Relaxed point defects in BaLiTeF (P4/nmm)

Each is one defect in a periodic cell, named by the atoms that it adds and removes. Nearby atoms may have rearranged, and its site needn't be the most stable one. Unless it was free, the lattice is the bulk crystal's, which may come from another functional.

Ba in place of one Te atom (Ba13F12Li12Te11, charge -2, atomic moments summing to 0.7 μB), relaxed in r2SCAN:
48
Lattice="-4.5208 9.0417 0 -4.5208 0 -9.7091 -9.0417 -9.0417 0" pbc="T T T"
Li -5.711 1.126 -9.695
Li -7.675 -1.396 -9.598
Li -14.49 1.138 -9.615
Li -7.68 3.62 -9.584
Li -11.328 1.12 -9.079
Te -10.134 -5.584 -8.082
Te -14.649 -1.156 -8.061
Te -10.115 -1.152 -8.136
Te -10.119 3.388 -8.117
Te -5.524 -1.219 -8.013
Te -5.515 3.466 -8.005
Ba -7.904 1.115 -6.485
Ba -7.891 -3.43 -6.313
Ba -12.379 -3.323 -6.306
Ba -7.838 5.616 -6.316
Ba -12.393 -7.899 -6.233
Ba -12.461 1.148 -6.203
F -7.897 -1.163 -4.957
F -5.71 1.111 -5.046
F -10.154 -7.894 -4.85
F -12.339 -5.548 -4.934
F -10.122 -3.386 -4.864
F -10.127 1.118 -4.922
F -7.898 3.37 -4.94
F -10.143 5.588 -4.907
F -5.598 5.704 -4.863
F -7.831 7.839 -4.934
F -7.893 -5.621 -4.829
F -12.404 -1.122 -4.814
Ba -5.611 -1.159 -3.585
Ba -5.591 3.405 -3.581
Ba -10.123 -1.129 -3.47
Ba -10.13 3.356 -3.471
Ba -10.195 -5.682 -3.357
Ba -5.674 7.967 -3.359
Te -7.921 1.098 -1.846
Te -7.865 -3.395 -1.704
Te -12.365 -3.335 -1.662
Te -7.869 5.608 -1.721
Te -12.339 1.147 -1.619
Ba -4.509 1.113 -1.143
Li -5.609 -3.367 -0.075
Li -7.916 -1.153 -0.073
Li -7.91 3.394 -0.076
Li -5.572 5.584 -0.06
Li -7.849 -5.652 -0.014
Li -10.092 -3.355 0
Li -12.365 -1.092 -0.006

Ba in place of one Te atom (Ba13F12Li12Te11, charge -4), loosely relaxed in r2SCAN:
48
Lattice="-4.5208 9.0417 0 -4.5208 0 -9.7091 -9.0417 -9.0417 0" pbc="T T T"
Li -12.506 -5.661 -9.698
Li -10.119 -3.328 -9.708
Li -12.348 -1.113 -9.706
Te -10.153 -5.632 -8.131
Te -14.675 -1.156 -8.121
Te -5.619 -1.207 -7.99
Te -5.626 3.46 -7.967
Te -10.209 -1.194 -7.942
Te -10.199 3.44 -7.94
Ba -12.429 -7.917 -6.452
Ba -7.899 1.114 -6.418
Ba -7.911 -3.381 -6.262
Ba -12.416 1.134 -6.328
Ba -12.436 -3.393 -6.208
Ba -7.908 5.629 -6.228
F -14.676 1.136 -5.03
F -5.621 1.13 -4.984
F -7.885 7.943 -4.951
F -12.395 -5.703 -4.927
F -10.17 1.119 -4.878
F -7.907 -5.666 -4.814
F -10.154 -3.398 -4.818
F -5.674 -3.425 -4.787
F -12.43 -1.092 -4.817
F -7.937 -1.116 -4.841
F -7.96 3.333 -4.845
F -5.645 5.713 -4.828
Ba -10.182 -1.102 -3.377
Ba -10.167 3.335 -3.362
Ba -10.184 -5.686 -3.29
Ba -5.637 -1.132 -3.327
Ba -5.678 3.395 -3.322
Ba -5.666 7.976 -3.276
Ba -3.443 1.16 -2.69
Te -12.426 -3.297 -1.675
Te -7.919 5.563 -1.659
Te -7.912 -3.391 -1.606
Te -7.928 1.085 -1.604
Te -12.407 1.171 -1.576
Li -3.382 -1.04 -0.073
Li -3.421 3.306 -0.077
Li -10.229 -3.443 -0.001
Li -12.501 -1.096 -0.036
Li -10.161 1.122 -0.041
Li -5.534 1.124 -0.037
Li -1.262 1.152 -0.04
Li -7.8 3.338 -0.041
Li -5.642 5.619 -0.004

Ba in place of one Te atom (Ba13F12Li12Te11, charge +3, atomic moments summing to 0.3 μB), loosely relaxed in r2SCAN:
48
Lattice="-4.5208 9.0417 0 -4.5208 0 -9.7091 -9.0417 -9.0417 0" pbc="T T T"
Li -13.749 -7.946 -9.265
Li -7.94 -2.003 -9.322
Li -11.111 1.17 -9.294
Li -7.874 4.333 -9.231
Te -10.157 -5.652 -8.165
Te -14.707 -1.149 -8.153
Te -10.155 -1.069 -8.23
Te -5.684 -1.133 -8.218
Te -5.66 3.332 -8.173
Te -10.152 3.401 -8.214
Ba -12.423 -3.4 -6.391
Ba -7.926 -3.437 -6.261
Ba -12.38 -7.903 -6.221
Ba -12.474 1.106 -6.239
Ba -7.905 5.711 -6.212
Ba -7.923 1.135 -6.14
F -12.423 -5.631 -4.92
F -10.188 -3.392 -4.943
F -5.666 -3.378 -4.912
F -12.423 -1.177 -4.933
F -7.921 -1.17 -4.901
F -10.209 1.124 -4.883
F -5.619 1.126 -4.874
F -12.431 3.374 -4.909
F -7.908 3.435 -4.888
F -5.619 5.643 -4.93
F -3.386 -1.105 -4.849
F -14.69 1.116 -4.837
Ba -10.162 -5.624 -3.498
Ba -10.191 -1.162 -3.482
Ba -5.68 -1.139 -3.463
Ba -10.191 3.395 -3.469
Ba -5.63 3.414 -3.514
Ba -5.6 7.866 -3.493
Te -12.411 -3.473 -1.767
Te -7.91 -3.403 -1.762
Te -12.463 1.101 -1.76
Te -7.894 1.147 -1.783
Te -7.922 5.704 -1.797
Ba -3.371 1.181 -0.335
Li -7.843 -5.599 -0.155
Li -12.35 -1.248 -0.15
Li -7.989 -1.194 -0.163
Li -7.996 3.497 -0.168
Li -5.656 5.642 -0.243
Li -10.055 -3.369 -0.115
Li -5.754 -3.431 -0.126
Li -10.178 1.119 -0.065

Ba in place of one Te atom (Ba13F12Li12Te11, charge +1, atomic moments summing to 0.4 μB), loosely relaxed in r2SCAN:
48
Lattice="-4.5208 9.0417 0 -4.5208 0 -9.7091 -9.0417 -9.0417 0" pbc="T T T"
Li -12.456 -5.688 -9.695
Li -10.16 -3.355 -9.677
Li -12.423 -1.091 -9.693
Li -10.147 1.07 -9.707
Li -5.707 1.068 -9.684
Li -10.179 5.641 -9.694
Li -14.701 -3.431 -9.648
Li -7.903 3.306 -9.547
Te -10.17 -5.676 -8.075
Te -14.701 -1.141 -8.059
Te -10.195 3.374 -8.082
Te -10.201 -1.13 -8.038
Te -5.62 -1.142 -8.019
Te -5.64 3.374 -7.984
Ba -12.425 -7.922 -6.472
Ba -7.893 -3.373 -6.424
Ba -12.404 -3.426 -6.314
Ba -12.431 1.113 -6.287
Ba -7.938 1.118 -6.339
Ba -7.953 5.681 -6.325
F -10.12 -3.34 -4.915
F -12.366 -1.166 -4.891
F -7.972 -1.143 -4.924
F -10.178 1.139 -4.859
F -12.366 3.418 -4.932
F -7.984 3.406 -4.922
F -10.192 5.593 -4.905
F -5.676 5.643 -4.939
F -12.407 -5.752 -4.683
F -10.289 -7.916 -4.644
F -3.371 -0.882 -4.551
F -5.478 1.135 -4.622
Ba -9.933 -5.448 -3.485
Ba -5.882 3.542 -3.469
Ba -14.482 -1.308 -3.393
Ba -5.857 -1.312 -3.434
Ba -10.157 -1.105 -3.428
Ba -10.182 3.376 -3.412
Ba -3.361 1.278 -2.836
Te -7.896 1.139 -1.681
Te -12.407 -3.556 -1.631
Te -7.919 -3.399 -1.557
Te -12.47 1.121 -1.648
Te -7.932 5.716 -1.633
Li -12.438 -1.17 -0.022
Li -3.4 -0.992 -0.029
Li -10.165 1.118 -0.043
Li -7.907 3.381 -0.029

Ba in place of one Te atom (Ba13F12Li12Te11, charge -1, atomic moments summing to 1 μB), relaxed in r2SCAN:
48
Lattice="-4.5208 9.0417 0 -4.5208 0 -9.7091 -9.0417 -9.0417 0" pbc="T T T"
Li -5.719 1.118 -9.668
Li -7.695 3.587 -9.578
Li -7.691 -1.373 -9.525
Li -11.338 1.118 -9.058
Te -10.073 -5.656 -8.128
Te -14.571 -1.076 -8.113
Te -10.154 -1.135 -8.107
Te -10.168 3.354 -8.099
Te -5.509 -1.22 -7.986
Te -5.504 3.468 -8.015
Ba -7.893 1.121 -6.462
Ba -7.884 -3.434 -6.296
Ba -12.36 -3.337 -6.304
Ba -7.823 5.633 -6.323
Ba -12.385 -7.896 -6.238
Ba -12.442 1.142 -6.094
F -5.699 1.13 -5.003
F -12.343 -5.559 -4.933
F -10.121 -3.397 -4.866
F -7.921 -1.154 -4.948
F -10.127 1.115 -4.878
F -7.892 3.378 -4.926
F -10.126 5.569 -4.92
F -5.586 5.714 -4.879
F -7.807 7.847 -4.937
F -10.142 -7.89 -4.83
F -7.896 -5.641 -4.813
F -12.409 -1.122 -4.815
Ba -5.627 -1.174 -3.643
Ba -5.599 3.43 -3.57
Ba -10.135 -1.155 -3.452
Ba -10.116 3.376 -3.457
Ba -10.213 -5.665 -3.34
Ba -5.666 7.955 -3.348
Te -7.957 1.107 -1.767
Te -7.85 -3.426 -1.736
Te -12.381 1.144 -1.664
Te -7.863 5.678 -1.726
Te -12.368 -3.349 -1.644
Ba -4.537 1.085 -1.139
Li -7.846 -1.235 -0.18
Li -7.85 3.487 -0.17
Li -5.604 -3.356 -0.086
Li -7.85 -5.659 -0.031
Li -10.072 -3.354 -0.017
Li -12.37 -1.097 -0.008
Li -10.148 1.142 -0.048
Li -5.577 5.591 -0.046

Ba in place of one Li atom (Ba13F12Li11Te12, charge +1), loosely relaxed in r2SCAN:
48
Lattice="-4.5208 9.0417 0 -4.5208 0 -9.7091 -9.0417 -9.0417 0" pbc="T T T"
Li -12.29 -1.267 -9.692
Ba -14.715 1.145 -9.692
Li -10.096 1.133 -9.673
Li -5.714 1.122 -9.706
Li -12.287 3.523 -9.702
Li -10.166 5.647 -9.703
Te -5.644 -1.126 -8.068
Te -5.654 3.343 -8.062
Te -10.169 3.385 -8.054
Te -10.164 -1.09 -8.031
Te -10.167 -5.37 -7.865
Te -14.702 -1.417 -7.883
Ba -7.863 -3.323 -6.269
Ba -7.888 1.13 -6.295
Ba -7.93 5.582 -6.292
Ba -12.486 -7.929 -6.242
Ba -12.437 -3.398 -6.199
Ba -12.4 1.155 -6.176
F -10.212 -7.92 -4.915
F -12.455 -5.679 -4.861
F -7.887 -5.606 -4.855
F -5.642 1.125 -4.862
F -10.152 5.653 -4.853
F -7.938 7.878 -4.897
F -10.141 -3.354 -4.838
F -12.427 -1.123 -4.829
F -7.881 -1.107 -4.844
F -10.143 1.144 -4.827
F -7.902 3.368 -4.85
F -5.683 5.613 -4.841
Ba -10.204 -5.63 -3.487
Ba -10.142 -1.153 -3.48
Ba -10.154 3.437 -3.481
Ba -5.719 7.874 -3.473
Ba -5.608 -1.152 -3.431
Ba -5.628 3.404 -3.421
Te -12.677 1.132 -1.866
Te -7.669 1.122 -1.805
Te -12.429 -3.389 -1.679
Te -7.903 -3.383 -1.67
Te -3.388 1.125 -1.658
Te -7.908 5.642 -1.645
Li -8.057 -5.497 -0.005
Li -10.197 -3.456 -0.035
Li -5.624 -3.324 -0.01
Li -12.589 -1.273 -0.036
Li -3.386 -1.121 -0.01
Li -3.39 3.379 -0.024
